Relaxed structures from a DFT study of interstitial Cl in amorphous Ga2O3

They can include metastable forms and reference structures, such as a clean host or a free molecule. Learned potentials proposed many of the starting structures, and made any amorphous part.

A periodic cell (ClGa72O108, charge -1), relaxed in r2SCAN:
181
Lattice="12.9577 0 0 0 12.9577 0 0 0 12.9577" pbc="T T T"
O 3.522 0.418 0.004
Ga 9.1 2.037 0.073
O 1.587 5.232 0.183
O 11.749 12.26 0.173
O 8.059 7.116 0.303
O 10.4 8.982 0.315
Ga 8.105 11.845 0.361
O 10.588 3.051 0.596
O 4.981 10.903 0.595
Ga 3.968 2.054 0.675
O 2.356 2.894 0.692
O 0.074 7.658 0.698
O 2.887 8.102 0.681
Ga 0.563 11.89 0.651
O 9.231 0.451 0.844
O 8.055 3.369 0.84
Ga 6.269 3.763 0.863
Ga 9.576 4.649 0.946
O 5.774 8.26 0.894
O 11.444 5.458 0.999
Ga 1.354 8.593 1.596
O 1.052 10.356 1.593
O 6.228 5.432 1.651
O 9.233 11.079 1.744
O 6.936 12.34 1.817
Ga 1.713 4.314 1.866
Ga 4.301 8.337 1.902
Ga 10.662 12.49 1.865
O 5.292 2.448 1.98
Ga 8.167 6.966 2.136
Ga 11.498 2.94 2.151
Ga 12.337 6.572 2.174
Ga 10.397 9.582 2.15
O 0.945 12.737 2.239
O 11.649 1.105 2.434
Ga 5.503 11.254 2.372
O 0.349 3.111 2.454
O 9.195 5.449 2.533
O 1.166 6.074 2.536
O 11.629 10.975 2.568
O 9.072 8.442 2.808
O 11.779 8.207 2.923
O 4.453 9.81 3.018
O 4.604 12.776 3
Ga 0.581 1.338 3.13
O 4.19 6.926 3.068
O 3.026 4.421 3.176
Ga 8.157 12.236 3.242
Ga 5.775 1.256 3.263
Ga 5.718 5.943 3.348
Ga 0.427 11.132 3.26
O 1.984 8.41 3.37
O 10.405 3.058 3.642
Ga 2.48 6.491 3.741
O 7.147 7.034 3.67
O 9.844 12.757 3.662
O 2.311 1.495 3.931
O 7.432 0.973 3.955
O 6.993 11.018 4.018
O 2.171 11.352 4.11
Cl 12.055 5.356 4.204
Ga 2.992 9.714 4.171
Ga 3.208 12.858 4.208
Ga 10.842 1.217 4.312
Ga 3.337 3.034 4.321
Ga 9.602 4.699 4.342
O 7.98 3.805 4.643
Ga 8.738 7.949 4.609
O 12.656 0.755 4.734
O 4.862 1.996 4.75
Ga 11.812 8.662 4.684
O 5.309 4.935 4.822
O 12.948 10.126 4.814
O 10.113 9.315 5.065
Ga 8.232 2.04 5.248
O 9.578 6.413 5.217
O 2.651 6.628 5.551
O 7.661 8.729 5.849
Ga 7.292 10.693 5.771
O 4.142 12.609 5.802
O 9.886 1.589 5.887
O 2.877 3.828 5.882
Ga 6.592 4.112 5.888
O 3.586 9.549 5.879
Ga 3.993 5.458 6.12
O 12.714 2.919 6.349
O 11.898 7.793 6.291
Ga 5.489 1.027 6.356
Ga 0.368 1.101 6.462
O 6.87 2.345 6.494
O 10.205 4.33 6.512
Ga 10.987 6.098 6.575
Ga 0.451 10.516 6.57
O 6.712 12.595 6.637
Ga 4.424 11.012 6.659
O 8.817 11.168 6.739
O 4.832 7.131 6.79
Ga 10.156 9.883 6.806
O 1.155 12.171 6.814
Ga 6.267 8.236 6.908
O 5.95 10.101 6.93
Ga 3.151 8.093 7.081
O 1.349 8.978 7.062
Ga 10.977 2.63 7.222
O 7.32 5.129 7.223
O 12.761 5.662 7.22
O 2.024 1.534 7.311
O 11.678 10.847 7.319
O 4.826 4.282 7.371
Ga 3.3 2.977 7.502
Ga 0.422 7.386 7.48
O 11.89 0.871 7.652
Ga 0.451 4.029 7.663
O 4.539 1.548 7.913
Ga 7.951 12.336 7.976
Ga 2.408 12.836 8.037
Ga 9.012 4.731 8.057
O 2.196 6.888 8.211
O 9.826 8.923 8.322
O 3.74 11.553 8.268
O 2.134 4.134 8.443
O 10.195 6.2 8.36
Ga 11.295 12.316 8.407
O 9.515 2.887 8.47
O 6.926 7.999 8.646
Ga 6.13 4.707 8.698
O 4.17 8.744 8.808
O 9.552 12.948 8.83
O 12.195 3.297 8.876
O 12.555 7.956 9.08
Ga 8.259 9.144 9.273
O 7.618 10.886 9.309
O 7.113 0.586 9.405
Ga 2.764 5.645 9.488
Ga 10.713 7.576 9.513
Ga 5.445 1.495 9.575
O 7.865 4.904 9.561
O 4.825 5.885 9.613
Ga 3.685 10.304 9.64
Ga 5.397 7.663 9.68
O 1.657 12.693 9.692
Ga 9.416 1.651 9.778
O 1.876 9.942 9.814
O 5.612 3.315 9.896
O 11.918 11.747 10.095
Ga 0.982 8.352 10.248
Ga 12.517 2.512 10.463
Ga 0.708 11.208 10.544
O 4.266 0.504 10.595
Ga 7.61 12.164 10.631
O 9.205 8.331 10.656
O 11.057 1.367 10.806
O 2.078 6.988 10.849
O 2.991 4.37 10.884
O 4.745 10.656 11.082
Ga 2.42 0.555 11.24
O 1.259 2.027 11.175
Ga 8.177 4.309 11.221
O 8.565 2.424 11.267
Ga 4.84 4.447 11.319
O 11.515 6.986 11.266
O 6.013 8.035 11.348
O 0.048 9.486 11.455
Ga 10.971 12.551 11.503
O 12.72 4.032 11.557
O 9.209 12.066 11.563
Ga 1.657 3.7 12.025
O 6.654 4.982 12.012
O 9.668 5.018 12.047
O 1.43 12.042 12.045
Ga 11.545 5.322 12.078
O 6.681 12.621 12.115
Ga 4.841 12.272 12.171
Ga 11.91 8.407 12.419
Ga 8.765 8.627 12.422
Ga 5.77 9.593 12.438
O 4.423 5.973 12.482
O 7.607 10.075 12.517
O 5.07 3.065 12.561
Ga 2.705 6.567 12.563
Ga 6.157 6.674 12.832

A periodic cell (ClGa72O108, charge -1), relaxed in HSE06:
181
Lattice="12.9577 0 0 0 12.9577 0 0 0 12.9577" pbc="T T T"
Ga 9.102 2.039 0.079
O 1.613 5.236 0.198
O 11.745 12.257 0.179
O 8.057 7.128 0.31
O 10.401 8.972 0.317
Ga 8.108 11.842 0.356
O 10.583 3.053 0.614
O 4.982 10.901 0.582
Ga 3.971 2.058 0.664
O 2.362 2.897 0.693
O 0.074 7.664 0.711
O 2.889 8.095 0.678
Ga 0.554 11.893 0.661
O 9.23 0.451 0.842
O 8.053 3.375 0.819
Ga 6.268 3.764 0.859
Ga 9.578 4.649 0.946
O 5.766 8.259 0.877
O 11.439 5.471 0.998
O 6.218 5.426 1.646
Ga 1.364 8.599 1.584
O 1.042 10.354 1.591
O 9.239 11.08 1.736
O 6.939 12.322 1.809
Ga 1.713 4.307 1.874
Ga 4.304 8.33 1.894
Ga 10.658 12.486 1.868
O 5.301 2.432 1.959
Ga 8.182 6.979 2.138
Ga 10.397 9.582 2.148
Ga 11.501 2.929 2.159
Ga 12.339 6.574 2.178
O 0.929 12.727 2.253
O 11.648 1.097 2.439
Ga 5.497 11.253 2.355
O 0.35 3.097 2.451
O 9.189 5.451 2.524
O 1.152 6.052 2.561
O 11.625 10.969 2.574
O 9.081 8.446 2.823
O 11.775 8.198 2.934
O 4.459 9.804 3.005
O 4.607 12.769 2.997
Ga 0.578 1.332 3.139
O 4.192 6.918 3.055
O 3.025 4.407 3.178
Ga 8.152 12.242 3.234
Ga 5.769 1.252 3.254
Ga 5.725 5.946 3.341
Ga 0.425 11.118 3.261
O 1.999 8.407 3.352
O 10.404 3.054 3.639
Ga 2.487 6.486 3.732
O 7.149 7.038 3.657
O 9.838 12.761 3.657
O 7.432 0.986 3.93
O 2.311 1.482 3.929
O 6.999 11.034 4.024
O 2.177 11.343 4.099
Cl 12.028 5.34 4.197
Ga 3.002 9.711 4.159
Ga 3.213 12.85 4.204
Ga 10.837 1.216 4.309
Ga 3.329 3.021 4.321
Ga 9.609 4.708 4.33
O 7.994 3.816 4.643
Ga 8.734 7.952 4.621
O 12.65 0.782 4.743
O 4.852 1.98 4.734
Ga 11.808 8.659 4.69
O 5.329 4.948 4.823
O 12.946 10.122 4.818
O 10.115 9.303 5.091
Ga 8.228 2.046 5.225
O 9.576 6.415 5.218
O 2.669 6.621 5.538
O 7.642 8.743 5.837
Ga 7.286 10.714 5.773
O 4.147 12.601 5.793
O 9.877 1.599 5.874
O 2.896 3.82 5.879
Ga 6.609 4.123 5.883
O 3.571 9.546 5.874
Ga 4.007 5.457 6.114
Ga 5.49 1.027 6.347
O 11.916 7.768 6.278
O 12.71 2.923 6.378
Ga 0.358 1.107 6.474
O 6.863 2.35 6.459
O 10.205 4.336 6.521
Ga 10.988 6.093 6.58
Ga 0.439 10.509 6.575
O 6.726 12.61 6.63
Ga 4.398 11.009 6.657
O 4.834 7.145 6.782
Ga 10.145 9.894 6.818
O 8.807 11.171 6.753
O 1.135 12.166 6.82
Ga 6.257 8.261 6.909
O 5.936 10.12 6.916
Ga 3.148 8.084 7.07
O 1.342 8.978 7.072
Ga 10.969 2.632 7.208
O 7.325 5.112 7.236
O 12.757 5.659 7.239
O 2.021 1.524 7.317
O 11.668 10.85 7.329
O 4.824 4.293 7.374
Ga 3.298 2.978 7.498
Ga 0.421 7.382 7.488
O 11.874 0.869 7.648
Ga 0.443 4.031 7.693
O 4.546 1.563 7.898
Ga 7.944 12.345 7.985
Ga 2.376 12.825 8.046
Ga 9.018 4.73 8.064
O 2.199 6.883 8.201
O 9.826 8.923 8.325
O 3.71 11.544 8.262
O 2.138 4.133 8.441
O 10.192 6.204 8.362
Ga 11.29 12.319 8.416
O 9.537 2.89 8.474
O 6.92 8.023 8.641
Ga 6.128 4.698 8.699
O 9.548 0.001 8.846
O 4.168 8.743 8.809
O 12.211 3.287 8.905
O 12.556 7.949 9.088
Ga 8.263 9.148 9.274
O 7.635 10.891 9.316
O 7.085 0.57 9.398
Ga 2.771 5.647 9.481
Ga 10.712 7.577 9.513
Ga 5.433 1.492 9.565
O 7.867 4.879 9.563
O 4.83 5.89 9.606
Ga 3.68 10.299 9.638
Ga 5.399 7.666 9.676
O 1.648 12.69 9.706
Ga 9.467 1.665 9.788
O 1.875 9.943 9.842
O 5.6 3.312 9.893
O 11.917 11.749 10.102
Ga 0.977 8.355 10.255
Ga 12.537 2.515 10.488
O 4.256 0.504 10.586
Ga 0.705 11.209 10.561
Ga 7.618 12.177 10.627
O 9.209 8.337 10.654
O 11.082 1.363 10.82
O 2.075 6.992 10.845
O 2.989 4.388 10.887
O 4.739 10.654 11.077
Ga 2.42 0.556 11.245
O 1.276 2.036 11.183
Ga 8.18 4.303 11.227
O 8.59 2.422 11.266
Ga 4.841 4.453 11.313
O 11.513 6.982 11.27
O 6.018 8.039 11.34
O 0.038 9.48 11.458
Ga 10.971 12.546 11.511
O 12.727 4.032 11.583
O 9.21 12.075 11.565
Ga 1.668 3.71 12.034
O 6.658 4.985 12.005
O 9.672 5.01 12.05
Ga 11.545 5.322 12.084
O 1.415 12.055 12.056
O 6.68 12.61 12.109
Ga 4.844 12.268 12.158
Ga 11.909 8.397 12.426
Ga 8.768 8.628 12.419
Ga 5.777 9.595 12.429
O 4.433 5.983 12.462
Ga 2.715 6.566 12.55
O 7.612 10.072 12.517
O 5.064 3.083 12.562
Ga 6.162 6.677 12.823
O 3.535 0.425 12.946
